Relaxed surfaces of SbTiVO6 (Pca21)

Miller indices refer to the conventional cell with roughly a = 5.6 Å, b = 4.6 Å, c = 14.9 Å. A slab's termination, or an adsorbate's site, needn't be the most stable one. Unless it was free, the lattice is the bulk crystal's, which may come from another functional.

A (100) slab with O2H added as an adsorbate (1 H, 98 O, 16 Sb, 16 Ti and 16 V atoms, net moment 1 μB), relaxed in r2SCAN+U with the first 48 atoms held:
147
Lattice="9.1324 0 0 0 15.2288 0 0 0 24.6468" pbc="T T F"
O 1.969 10.876 6.077
O 6.534 10.878 6.076
O 2.273 0.292 6.18
O 6.84 0.292 6.18
O 4.536 2.378 6.221
O 9.101 2.379 6.221
O 2.469 5.067 6.184
O 7.035 5.069 6.185
O 0.169 7.048 6.181
O 4.732 7.052 6.183
Sb 3.58 8.686 6.174
Sb 8.147 8.681 6.172
O 4.343 12.685 6.201
O 8.91 12.685 6.2
V 3.503 3.755 6.799
V 8.069 3.756 6.799
Ti 3.339 13.988 6.798
Ti 7.906 13.987 6.799
V 1.052 11.511 7.238
V 5.618 11.513 7.239
Ti 1.317 6.159 7.267
Ti 5.882 6.16 7.269
Sb 1.145 1.266 7.406
Sb 5.711 1.265 7.406
O 0.027 9.7 7.549
O 2.297 7.949 7.551
O 6.864 7.948 7.552
O 4.593 9.703 7.551
O 0.191 4.659 7.743
O 4.756 4.66 7.743
O 2.219 2.9 7.792
O 6.787 2.899 7.792
O 2.053 13.138 7.758
O 6.62 13.139 7.759
O 0.034 14.936 7.8
O 4.598 14.937 7.799
O 2.076 10.601 8.839
O 6.642 10.602 8.84
O 2.295 5.516 8.914
O 6.861 5.516 8.913
O 0.187 7.172 8.899
O 4.754 7.172 8.898
O 9.128 12.377 8.949
O 2.179 0.413 8.984
O 6.745 0.411 8.985
O 0.084 2.125 8.973
O 4.652 2.125 8.974
O 4.562 12.378 8.951
Sb 1.156 8.883 9.04
Sb 5.721 8.886 9.044
V 1.174 3.842 9.298
V 5.74 3.84 9.295
Ti 1.081 13.811 9.336
Ti 5.641 13.812 9.337
Ti 3.502 6.226 10.097
Ti 8.055 6.23 10.095
V 3.354 11.457 10.145
V 7.925 11.464 10.139
Sb 3.435 1.267 10.263
Sb 7.994 1.265 10.265
O 6.963 8.04 10.346
O 2.383 8.027 10.352
O 4.483 9.701 10.365
O 9.063 9.71 10.368
O 2.443 2.949 10.488
O 6.998 2.946 10.486
O 4.477 4.698 10.482
O 9.033 4.704 10.465
O 2.332 13.189 10.503
O 6.9 13.193 10.505
O 4.455 14.841 10.493
O 9.02 14.842 10.494
O 6.995 10.569 11.645
O 2.33 5.576 11.652
O 6.904 5.584 11.67
O 4.452 7.219 11.667
O 9.007 7.227 11.681
O 2.419 10.547 11.658
O 4.464 12.322 11.652
O 9.037 12.309 11.669
O 2.402 0.415 11.782
O 6.964 0.434 11.799
O 4.506 2.101 11.776
O 9.066 2.096 11.771
Sb 3.407 8.86 11.878
Sb 7.986 8.888 11.877
V 3.381 3.849 12.004
V 7.92 3.845 12
Ti 8.068 13.847 12.045
Ti 3.492 13.852 12.061
Ti 1.062 6.186 12.803
V 5.739 11.495 12.828
Ti 5.683 6.214 12.87
V 1.16 11.437 12.861
Sb 1.176 1.272 13.079
Sb 5.732 1.289 13.109
O 0.035 4.72 13.139
O 4.618 9.777 13.148
O 4.577 4.785 13.22
O 2.156 7.999 13.188
O 6.724 8.065 13.151
O 0.07 9.71 13.195
O 2.29 13.119 13.227
O 6.861 13.157 13.229
O 0.193 14.798 13.239
O 4.756 14.803 13.245
O 2.107 2.974 13.26
O 6.653 3.007 13.316
O 4.593 7.352 14.339
O 6.771 10.561 14.33
O 2.056 5.442 14.38
O 2.191 10.498 14.37
O 0.178 12.282 14.402
O 4.746 12.303 14.386
O 6.617 5.585 14.508
O 0.017 7.263 14.529
O 2.3 0.34 14.576
O 6.877 0.362 14.596
O 0.073 2.121 14.568
O 4.599 2.104 14.595
Sb 5.659 8.952 14.684
Sb 1.119 8.852 14.78
V 1.045 3.917 14.901
V 5.628 3.936 14.936
Ti 1.298 13.793 14.865
Ti 5.883 13.79 14.874
Ti 3.346 6.378 15.322
V 3.475 11.406 15.32
V 8.059 11.379 15.353
Ti 7.839 6.427 15.645
O 9.009 4.76 15.764
O 6.779 8.044 15.928
O 4.507 10.042 15.907
O 9.088 10.003 15.943
Sb 3.579 1.084 15.963
Sb 8.158 1.111 15.963
O 2.023 3.256 16.004
O 4.336 5.1 15.971
O 2.308 7.885 15.972
O 2.45 12.714 15.953
O 7.03 12.696 15.961
O 0.16 14.696 15.952
O 4.74 14.685 15.959
O 6.534 3.261 16.085
O 7.94 6.369 17.471
H 6.864 7.861 17.752
O 7.22 7.188 18.369

A (100) slab with O2H added as an adsorbate (1 H, 98 O, 16 Sb, 16 Ti and 16 V atoms, net moment 1 μB), relaxed in r2SCAN+U with the first 48 atoms held:
147
Lattice="9.1324 0 0 0 15.2288 0 0 0 24.6468" pbc="T T F"
O 1.969 10.876 6.077
O 6.534 10.878 6.076
O 2.273 0.292 6.18
O 6.84 0.292 6.18
O 4.536 2.378 6.221
O 9.101 2.379 6.221
O 2.469 5.067 6.184
O 7.035 5.069 6.185
O 0.169 7.048 6.181
O 4.732 7.052 6.183
Sb 3.58 8.686 6.174
Sb 8.147 8.681 6.172
O 4.343 12.685 6.201
O 8.91 12.685 6.2
V 3.503 3.755 6.799
V 8.069 3.756 6.799
Ti 3.339 13.988 6.798
Ti 7.906 13.987 6.799
V 1.052 11.511 7.238
V 5.618 11.513 7.239
Ti 1.317 6.159 7.267
Ti 5.882 6.16 7.269
Sb 1.145 1.266 7.406
Sb 5.711 1.265 7.406
O 0.027 9.7 7.549
O 2.297 7.949 7.551
O 6.864 7.948 7.552
O 4.593 9.703 7.551
O 0.191 4.659 7.743
O 4.756 4.66 7.743
O 2.219 2.9 7.792
O 6.787 2.899 7.792
O 2.053 13.138 7.758
O 6.62 13.139 7.759
O 0.034 14.936 7.8
O 4.598 14.937 7.799
O 2.076 10.601 8.839
O 6.642 10.602 8.84
O 2.295 5.516 8.914
O 6.861 5.516 8.913
O 0.187 7.172 8.899
O 4.754 7.172 8.898
O 9.128 12.377 8.949
O 2.179 0.413 8.984
O 6.745 0.411 8.985
O 0.084 2.125 8.973
O 4.652 2.125 8.974
O 4.562 12.378 8.951
Sb 1.154 8.885 9.044
Sb 5.721 8.883 9.039
V 1.173 3.841 9.295
V 5.742 3.842 9.299
Ti 1.074 13.811 9.336
Ti 5.646 13.812 9.338
Ti 3.489 6.229 10.097
Ti 8.07 6.225 10.1
V 3.359 11.465 10.138
V 7.919 11.456 10.143
Sb 3.427 1.267 10.264
Sb 8.002 1.267 10.261
O 2.395 8.039 10.347
O 6.946 8.024 10.352
O 4.495 9.708 10.368
O 9.046 9.699 10.362
O 2.431 2.949 10.487
O 7.013 2.95 10.486
O 4.467 4.705 10.467
O 9.045 4.7 10.483
O 2.332 13.193 10.504
O 6.898 13.188 10.503
O 4.452 14.843 10.492
O 9.023 14.842 10.492
O 2.427 10.57 11.642
O 9.03 12.324 11.647
O 2.339 5.586 11.678
O 6.896 5.574 11.658
O 4.438 7.225 11.69
O 9.017 7.218 11.674
O 6.981 10.545 11.655
O 4.468 12.31 11.667
O 2.397 0.44 11.802
O 6.97 0.409 11.775
O 4.501 2.097 11.764
O 9.075 2.103 11.775
Sb 3.416 8.887 11.875
Sb 7.968 8.856 11.875
V 3.354 3.846 12.002
V 7.953 3.848 12.006
Ti 3.497 13.848 12.045
Ti 8.06 13.853 12.058
Ti 5.627 6.177 12.809
V 1.174 11.503 12.822
Ti 1.13 6.218 12.891
V 5.722 11.438 12.857
Sb 1.164 1.294 13.112
Sb 5.746 1.27 13.067
O 4.609 4.703 13.141
O 0.042 9.788 13.14
O 6.683 2.964 13.244
O 0.016 4.79 13.231
O 6.718 7.996 13.192
O 2.152 8.076 13.156
O 4.631 9.71 13.192
O 6.857 13.118 13.227
O 2.293 13.159 13.226
O 0.188 14.809 13.243
O 4.762 14.796 13.234
O 2.089 3.014 13.329
O 0.023 7.363 14.347
O 2.196 10.571 14.327
O 6.608 5.446 14.393
O 6.75 10.501 14.363
O 0.174 12.31 14.379
O 4.739 12.285 14.399
O 4.633 2.107 14.544
O 2.062 5.601 14.528
O 4.567 7.26 14.547
O 6.864 0.344 14.574
O 2.309 0.361 14.591
O 0.037 2.116 14.598
Sb 1.071 8.974 14.677
Sb 5.678 8.855 14.774
V 5.603 3.901 14.899
V 1.066 3.954 14.936
Ti 1.303 13.799 14.877
Ti 5.864 13.793 14.856
Ti 7.902 6.385 15.321
V 8.029 11.418 15.308
V 3.486 11.386 15.354
Ti 3.222 6.555 15.701
O 4.416 4.663 15.764
Sb 3.603 1.102 15.944
O 2.197 8.095 15.938
O 4.519 10.008 15.937
O 9.055 10.056 15.902
Sb 8.127 1.111 15.961
O 6.595 3.2 15.987
O 8.891 5.107 15.969
O 6.862 7.893 15.973
O 2.459 12.701 15.962
O 7.007 12.722 15.952
O 0.169 14.696 15.951
O 4.724 14.693 15.954
O 1.933 3.287 16.134
H 2.896 4.716 17.359
O 2.54 5.626 17.448
O 3.716 6.464 17.504

A (100) slab with OH added as an adsorbate (1 H, 97 O, 16 Sb, 16 Ti and 16 V atoms, net moment 1 μB), relaxed in r2SCAN+U with the first 48 atoms held:
146
Lattice="9.1324 0 0 0 15.2288 0 0 0 24.6468" pbc="T T F"
O 1.969 10.876 6.077
O 6.534 10.878 6.076
O 2.273 0.292 6.18
O 6.84 0.292 6.18
O 4.536 2.378 6.221
O 9.101 2.379 6.221
O 2.469 5.067 6.184
O 7.035 5.069 6.185
O 0.169 7.048 6.181
O 4.732 7.052 6.183
Sb 3.58 8.686 6.174
Sb 8.147 8.681 6.172
O 4.343 12.685 6.201
O 8.91 12.685 6.2
V 3.503 3.755 6.799
V 8.069 3.756 6.799
Ti 3.339 13.988 6.798
Ti 7.906 13.987 6.799
V 1.052 11.511 7.238
V 5.618 11.513 7.239
Ti 1.317 6.159 7.267
Ti 5.882 6.16 7.269
Sb 1.145 1.266 7.406
Sb 5.711 1.265 7.406
O 0.027 9.7 7.549
O 2.297 7.949 7.551
O 6.864 7.948 7.552
O 4.593 9.703 7.551
O 0.191 4.659 7.743
O 4.756 4.66 7.743
O 2.219 2.9 7.792
O 6.787 2.899 7.792
O 2.053 13.138 7.758
O 6.62 13.139 7.759
O 0.034 14.936 7.8
O 4.598 14.937 7.799
O 2.076 10.601 8.839
O 6.642 10.602 8.84
O 2.295 5.516 8.914
O 6.861 5.516 8.913
O 0.187 7.172 8.899
O 4.754 7.172 8.898
O 9.128 12.377 8.949
O 2.179 0.413 8.984
O 6.745 0.411 8.985
O 0.084 2.125 8.973
O 4.652 2.125 8.974
O 4.562 12.378 8.951
Sb 1.161 8.882 9.039
Sb 5.728 8.883 9.043
V 1.169 3.842 9.296
V 5.739 3.841 9.297
Ti 1.077 13.813 9.339
Ti 5.64 13.813 9.335
Ti 3.497 6.227 10.091
Ti 8.06 6.23 10.094
V 7.927 11.465 10.146
V 3.357 11.462 10.152
Sb 3.427 1.264 10.266
Sb 7.991 1.26 10.269
O 2.395 8.041 10.349
O 6.974 8.051 10.35
O 4.491 9.713 10.352
O 9.074 9.723 10.365
O 2.432 2.947 10.483
O 6.997 2.944 10.492
O 4.473 4.697 10.48
O 9.038 4.697 10.482
O 2.337 13.186 10.49
O 6.893 13.186 10.51
O 4.453 14.839 10.494
O 9.009 14.832 10.498
O 2.336 5.584 11.642
O 6.905 5.571 11.624
O 4.46 7.222 11.636
O 9.039 7.236 11.644
O 2.445 10.567 11.689
O 7.006 10.567 11.671
O 4.466 12.298 11.704
O 9.037 12.302 11.684
O 2.384 0.432 11.788
O 6.95 0.419 11.798
O 4.488 2.092 11.783
O 9.056 2.105 11.77
Sb 3.44 8.878 11.87
Sb 8.028 8.891 11.878
V 3.348 3.845 11.996
V 7.924 3.848 12.001
Ti 3.487 13.848 12.055
Ti 8.038 13.823 12.057
Ti 1.088 6.213 12.817
Ti 5.633 6.165 12.789
V 5.731 11.43 12.879
V 1.193 11.47 12.9
Sb 1.145 1.283 13.091
Sb 5.714 1.261 13.106
O 6.794 7.992 13.143
O 4.707 9.698 13.124
O 4.559 4.74 13.185
O 9.117 4.796 13.2
O 2.21 8.047 13.179
O 0.121 9.749 13.19
O 6.814 13.113 13.242
O 2.259 13.153 13.181
O 0.153 14.808 13.227
O 2.062 3.002 13.29
O 6.641 2.976 13.305
O 4.738 14.777 13.26
O 0.075 7.341 14.348
O 4.62 7.28 14.309
O 2.068 5.519 14.383
O 6.622 5.501 14.36
O 6.783 10.495 14.371
O 0.146 12.283 14.391
O 2.259 10.561 14.524
O 4.706 12.219 14.55
O 6.85 0.33 14.607
O 2.273 0.371 14.569
O 0.011 2.107 14.58
O 4.585 2.086 14.595
Sb 5.759 8.814 14.684
Sb 1.189 8.899 14.769
Ti 1.257 13.832 14.833
V 1.058 3.895 14.899
V 5.619 3.888 14.903
Ti 5.891 13.791 14.916
Ti 7.934 6.348 15.294
Ti 3.353 6.367 15.342
V 8.068 11.363 15.357
V 3.581 11.375 15.605
O 4.504 9.853 15.784
O 2.407 12.818 15.796
O 4.349 5.061 15.94
O 8.923 5.057 15.937
O 6.869 7.858 15.939
O 9.099 9.993 15.936
Sb 3.551 1.079 15.965
Sb 8.135 1.108 15.982
O 2.29 7.883 15.986
O 7.033 12.695 15.964
O 0.135 14.714 15.979
O 4.718 14.675 15.975
O 1.973 3.25 16.059
O 6.526 3.267 16.079
O 3.832 11.603 17.356
H 3.315 12.357 17.669

A (100) slab with OH added as an adsorbate (1 H, 97 O, 16 Sb, 16 Ti and 16 V atoms, net moment 1 μB), relaxed in r2SCAN+U with the first 48 atoms held:
146
Lattice="9.1324 0 0 0 15.2288 0 0 0 24.6468" pbc="T T F"
O 1.969 10.876 6.077
O 6.534 10.878 6.076
O 2.273 0.292 6.18
O 6.84 0.292 6.18
O 4.536 2.378 6.221
O 9.101 2.379 6.221
O 2.469 5.067 6.184
O 7.035 5.069 6.185
O 0.169 7.048 6.181
O 4.732 7.052 6.183
Sb 3.58 8.686 6.174
Sb 8.147 8.681 6.172
O 4.343 12.685 6.201
O 8.91 12.685 6.2
V 3.503 3.755 6.799
V 8.069 3.756 6.799
Ti 3.339 13.988 6.798
Ti 7.906 13.987 6.799
V 1.052 11.511 7.238
V 5.618 11.513 7.239
Ti 1.317 6.159 7.267
Ti 5.882 6.16 7.269
Sb 1.145 1.266 7.406
Sb 5.711 1.265 7.406
O 0.027 9.7 7.549
O 2.297 7.949 7.551
O 6.864 7.948 7.552
O 4.593 9.703 7.551
O 0.191 4.659 7.743
O 4.756 4.66 7.743
O 2.219 2.9 7.792
O 6.787 2.899 7.792
O 2.053 13.138 7.758
O 6.62 13.139 7.759
O 0.034 14.936 7.8
O 4.598 14.937 7.799
O 2.076 10.601 8.839
O 6.642 10.602 8.84
O 2.295 5.516 8.914
O 6.861 5.516 8.913
O 0.187 7.172 8.899
O 4.754 7.172 8.898
O 9.128 12.377 8.949
O 2.179 0.413 8.984
O 6.745 0.411 8.985
O 0.084 2.125 8.973
O 4.652 2.125 8.974
O 4.562 12.378 8.951
Sb 1.161 8.882 9.038
Sb 5.728 8.883 9.043
V 1.169 3.842 9.296
V 5.74 3.841 9.296
Ti 1.076 13.813 9.338
Ti 5.64 13.812 9.335
Ti 3.497 6.228 10.091
Ti 8.061 6.23 10.093
V 7.928 11.465 10.146
V 3.357 11.462 10.152
Sb 3.428 1.264 10.265
Sb 7.991 1.26 10.269
O 2.394 8.041 10.349
O 6.974 8.05 10.35
O 4.491 9.713 10.352
O 9.074 9.722 10.364
O 2.432 2.946 10.483
O 6.997 2.945 10.492
O 4.473 4.697 10.48
O 9.038 4.697 10.481
O 2.336 13.188 10.49
O 6.893 13.186 10.509
O 4.453 14.839 10.495
O 9.008 14.832 10.498
O 2.335 5.583 11.644
O 6.905 5.571 11.625
O 4.459 7.222 11.636
O 9.039 7.235 11.646
O 2.443 10.567 11.688
O 7.007 10.567 11.671
O 4.464 12.299 11.702
O 9.038 12.303 11.683
O 2.384 0.43 11.788
O 6.949 0.42 11.798
O 4.488 2.093 11.782
O 9.056 2.105 11.769
Sb 3.438 8.879 11.869
Sb 8.028 8.891 11.876
V 3.348 3.845 11.995
V 7.925 3.849 12.002
Ti 3.484 13.846 12.054
Ti 8.04 13.824 12.058
Ti 1.089 6.214 12.819
Ti 5.633 6.166 12.788
V 5.732 11.433 12.875
V 1.192 11.471 12.9
Sb 1.145 1.282 13.089
Sb 5.713 1.262 13.104
O 6.792 7.994 13.141
O 4.706 9.7 13.123
O 4.561 4.739 13.184
O 9.12 4.793 13.2
O 2.207 8.048 13.178
O 0.117 9.751 13.19
O 6.815 13.116 13.243
O 2.258 13.157 13.185
O 0.149 14.81 13.227
O 2.063 3 13.288
O 6.641 2.975 13.306
O 4.736 14.779 13.263
O 4.618 7.281 14.309
O 2.068 5.521 14.385
O 6.623 5.504 14.36
O 0.074 7.342 14.352
O 6.778 10.499 14.374
O 0.14 12.284 14.39
O 2.255 10.564 14.518
O 4.697 12.221 14.533
O 6.846 0.331 14.608
O 2.272 0.368 14.57
O 0.012 2.109 14.578
O 4.585 2.088 14.596
Sb 5.758 8.817 14.681
Sb 1.187 8.904 14.769
Ti 1.256 13.826 14.838
V 1.061 3.895 14.897
V 5.619 3.891 14.903
Ti 5.885 13.797 14.914
Ti 7.935 6.349 15.299
Ti 3.352 6.371 15.345
V 8.064 11.369 15.36
V 3.59 11.38 15.601
O 4.495 9.851 15.779
O 2.395 12.814 15.813
O 4.349 5.065 15.943
O 8.924 5.054 15.936
O 6.866 7.861 15.938
O 9.095 9.997 15.935
Sb 3.548 1.082 15.963
Sb 8.137 1.108 15.979
O 1.985 3.245 16.048
O 2.29 7.89 15.985
O 7.023 12.7 15.965
O 0.134 14.716 15.982
O 4.716 14.674 15.981
O 6.528 3.271 16.077
O 3.92 11.647 17.333
H 3.452 12.437 17.635

A (100) slab (96 O, 16 Sb, 16 Ti and 16 V atoms), relaxed in r2SCAN+U with the first 48 atoms held:
144
Lattice="9.1324 0 0 0 15.2288 0 0 0 24.6468" pbc="T T F"
O 1.969 10.876 6.077
O 6.534 10.878 6.076
O 2.273 0.292 6.18
O 6.84 0.292 6.18
O 4.536 2.378 6.221
O 9.101 2.379 6.221
O 2.469 5.067 6.184
O 7.035 5.069 6.185
O 0.169 7.048 6.181
O 4.732 7.052 6.183
Sb 3.58 8.686 6.174
Sb 8.147 8.681 6.172
O 4.343 12.685 6.201
O 8.91 12.685 6.2
V 3.503 3.755 6.799
V 8.069 3.756 6.799
Ti 3.339 13.988 6.798
Ti 7.906 13.987 6.799
V 1.052 11.511 7.238
V 5.618 11.513 7.239
Ti 1.317 6.159 7.267
Ti 5.882 6.16 7.269
Sb 1.145 1.266 7.406
Sb 5.711 1.265 7.406
O 0.027 9.7 7.549
O 2.297 7.949 7.551
O 6.864 7.948 7.552
O 4.593 9.703 7.551
O 0.191 4.659 7.743
O 4.756 4.66 7.743
O 2.219 2.9 7.792
O 6.787 2.899 7.792
O 2.053 13.138 7.758
O 6.62 13.139 7.759
O 0.034 14.936 7.8
O 4.598 14.937 7.799
O 2.076 10.601 8.839
O 6.642 10.602 8.84
O 2.295 5.516 8.914
O 6.861 5.516 8.913
O 0.187 7.172 8.899
O 4.754 7.172 8.898
O 9.128 12.377 8.949
O 2.179 0.413 8.984
O 6.745 0.411 8.985
O 0.084 2.125 8.973
O 4.652 2.125 8.974
O 4.562 12.378 8.951
Sb 1.158 8.883 9.042
Sb 5.725 8.884 9.042
V 1.171 3.842 9.298
V 5.738 3.842 9.297
Ti 1.077 13.811 9.336
Ti 5.643 13.812 9.338
Ti 3.495 6.228 10.092
Ti 8.061 6.229 10.093
V 3.358 11.461 10.141
V 7.924 11.461 10.14
Sb 3.429 1.265 10.268
Sb 7.995 1.264 10.268
O 2.396 8.039 10.348
O 6.961 8.039 10.348
O 4.496 9.711 10.364
O 9.062 9.711 10.364
O 2.433 2.945 10.492
O 6.999 2.945 10.492
O 4.471 4.697 10.481
O 9.037 4.697 10.481
O 2.333 13.19 10.503
O 6.899 13.19 10.504
O 4.453 14.842 10.495
O 9.019 14.841 10.495
O 2.332 5.577 11.641
O 6.898 5.576 11.642
O 4.454 7.227 11.65
O 9.02 7.227 11.65
O 2.434 10.56 11.654
O 7 10.56 11.655
O 4.472 12.312 11.664
O 9.039 12.311 11.664
O 2.395 0.423 11.797
O 6.962 0.423 11.798
O 4.496 2.096 11.782
O 9.062 2.096 11.782
Sb 3.43 8.879 11.878
Sb 7.995 8.879 11.878
V 3.358 3.847 12.005
V 7.923 3.846 12.005
Ti 3.495 13.842 12.053
Ti 8.062 13.841 12.052
Ti 1.078 6.196 12.809
Ti 5.643 6.197 12.809
V 1.172 11.454 12.848
V 5.737 11.454 12.848
Sb 1.159 1.268 13.103
Sb 5.725 1.268 13.103
O 4.56 4.764 13.196
O 9.126 4.764 13.196
O 2.179 8.026 13.16
O 6.745 8.025 13.161
O 0.085 9.738 13.173
O 4.652 9.737 13.172
O 2.295 13.129 13.232
O 6.862 13.13 13.232
O 0.188 14.784 13.246
O 4.753 14.785 13.247
O 2.076 2.986 13.306
O 6.642 2.985 13.307
O 0.033 7.322 14.346
O 4.599 7.322 14.347
O 2.053 5.522 14.385
O 6.618 5.522 14.386
O 2.22 10.512 14.354
O 6.785 10.512 14.354
O 0.191 12.273 14.401
O 4.757 12.273 14.402
O 2.297 0.332 14.594
O 6.864 0.333 14.594
O 0.027 2.085 14.594
O 4.593 2.085 14.595
Sb 1.146 8.878 14.74
Sb 5.712 8.878 14.741
V 1.053 3.895 14.906
V 5.618 3.896 14.908
Ti 1.316 13.773 14.876
Ti 5.884 13.771 14.876
Ti 3.34 6.371 15.346
Ti 7.907 6.37 15.346
V 3.503 11.369 15.346
V 8.07 11.368 15.344
O 4.343 5.068 15.945
O 8.91 5.067 15.945
O 4.537 9.991 15.925
O 9.103 9.991 15.925
Sb 3.582 1.067 15.972
Sb 8.147 1.069 15.971
O 2.275 7.903 15.965
O 6.842 7.902 15.966
O 2.469 12.681 15.96
O 7.037 12.68 15.961
O 0.168 14.664 15.963
O 4.737 14.665 15.964
O 1.969 3.262 16.069
O 6.532 3.261 16.071

A (100) slab with O added as an adsorbate (97 O, 16 Sb, 16 Ti and 16 V atoms), relaxed in r2SCAN+U with the first 48 atoms held:
145
Lattice="9.1324 0 0 0 15.2288 0 0 0 24.6468" pbc="T T F"
O 1.969 10.876 6.077
O 6.534 10.878 6.076
O 2.273 0.292 6.18
O 6.84 0.292 6.18
O 4.536 2.378 6.221
O 9.101 2.379 6.221
O 2.469 5.067 6.184
O 7.035 5.069 6.185
O 0.169 7.048 6.181
O 4.732 7.052 6.183
Sb 3.58 8.686 6.174
Sb 8.147 8.681 6.172
O 4.343 12.685 6.201
O 8.91 12.685 6.2
V 3.503 3.755 6.799
V 8.069 3.756 6.799
Ti 3.339 13.988 6.798
Ti 7.906 13.987 6.799
V 1.052 11.511 7.238
V 5.618 11.513 7.239
Ti 1.317 6.159 7.267
Ti 5.882 6.16 7.269
Sb 1.145 1.266 7.406
Sb 5.711 1.265 7.406
O 0.027 9.7 7.549
O 2.297 7.949 7.551
O 6.864 7.948 7.552
O 4.593 9.703 7.551
O 0.191 4.659 7.743
O 4.756 4.66 7.743
O 2.219 2.9 7.792
O 6.787 2.899 7.792
O 2.053 13.138 7.758
O 6.62 13.139 7.759
O 0.034 14.936 7.8
O 4.598 14.937 7.799
O 2.076 10.601 8.839
O 6.642 10.602 8.84
O 2.295 5.516 8.914
O 6.861 5.516 8.913
O 0.187 7.172 8.899
O 4.754 7.172 8.898
O 9.128 12.377 8.949
O 2.179 0.413 8.984
O 6.745 0.411 8.985
O 0.084 2.125 8.973
O 4.652 2.125 8.974
O 4.562 12.378 8.951
Sb 1.161 8.886 9.039
Sb 5.725 8.89 9.044
V 1.172 3.837 9.297
V 5.739 3.837 9.294
Ti 1.08 13.812 9.34
Ti 5.645 13.81 9.342
Ti 3.503 6.23 10.076
Ti 8.061 6.233 10.082
V 3.363 11.463 10.158
V 7.925 11.473 10.157
Sb 3.435 1.26 10.269
Sb 7.994 1.254 10.268
O 6.966 8.045 10.35
O 2.384 8.032 10.357
O 4.48 9.703 10.354
O 9.067 9.72 10.363
O 2.439 2.946 10.486
O 6.997 2.942 10.483
O 4.479 4.702 10.488
O 9.04 4.705 10.482
O 2.343 13.184 10.481
O 6.898 13.193 10.515
O 4.458 14.838 10.495
O 9.015 14.833 10.497
O 2.337 5.567 11.636
O 6.899 5.571 11.625
O 4.453 7.227 11.63
O 9.023 7.235 11.647
O 2.434 10.558 11.693
O 6.991 10.572 11.672
O 4.47 12.304 11.698
O 9.036 12.299 11.694
O 2.388 0.431 11.779
O 6.95 0.422 11.79
O 4.497 2.089 11.794
O 9.054 2.11 11.772
Sb 3.422 8.878 11.881
Sb 8.008 8.905 11.871
V 3.36 3.839 12
V 7.905 3.84 11.993
Ti 3.492 13.841 12.06
Ti 8.05 13.839 12.074
Ti 1.056 6.182 12.758
Ti 5.626 6.199 12.762
V 1.172 11.454 12.903
V 5.709 11.454 12.93
Sb 5.728 1.243 13.124
Sb 1.168 1.297 13.083
O 6.794 7.994 13.147
O 4.685 9.699 13.132
O 2.24 13.136 13.148
O 4.538 4.795 13.215
O 9.111 4.755 13.177
O 2.208 7.976 13.197
O 0.133 9.694 13.183
O 0.16 14.838 13.221
O 2.086 3.009 13.284
O 6.628 2.988 13.312
O 6.842 13.132 13.258
O 4.732 14.774 13.269
O 6.65 5.512 14.349
O 4.663 7.288 14.307
O 6.85 10.481 14.338
O 2.021 5.41 14.36
O 0.056 7.247 14.378
O 0.187 12.257 14.427
O 2.297 0.376 14.546
O 2.239 10.484 14.537
O 6.879 0.353 14.57
O 4.612 2.09 14.623
O 0.07 2.172 14.589
O 4.779 12.22 14.581
Sb 5.759 8.86 14.68
Sb 1.159 8.846 14.782
Ti 1.305 13.824 14.823
V 5.612 3.881 14.895
V 0.995 3.956 14.942
Ti 5.843 13.682 14.909
Ti 3.364 6.343 15.25
Ti 7.876 6.356 15.307
V 8.093 11.344 15.39
O 2.521 12.938 15.745
V 3.405 11.251 15.752
O 8.97 4.897 15.884
O 4.315 5.068 15.938
O 6.897 7.81 15.908
O 4.63 9.83 15.867
O 9.083 9.9 15.947
Sb 3.587 1.021 15.97
Sb 8.139 1.077 15.955
O 2.273 7.778 15.956
O 7.069 12.627 16.005
O 0.155 14.734 15.971
O 4.798 14.706 16.012
O 1.959 3.356 16.06
O 6.53 3.39 16.113
O 2.99 11.026 17.245
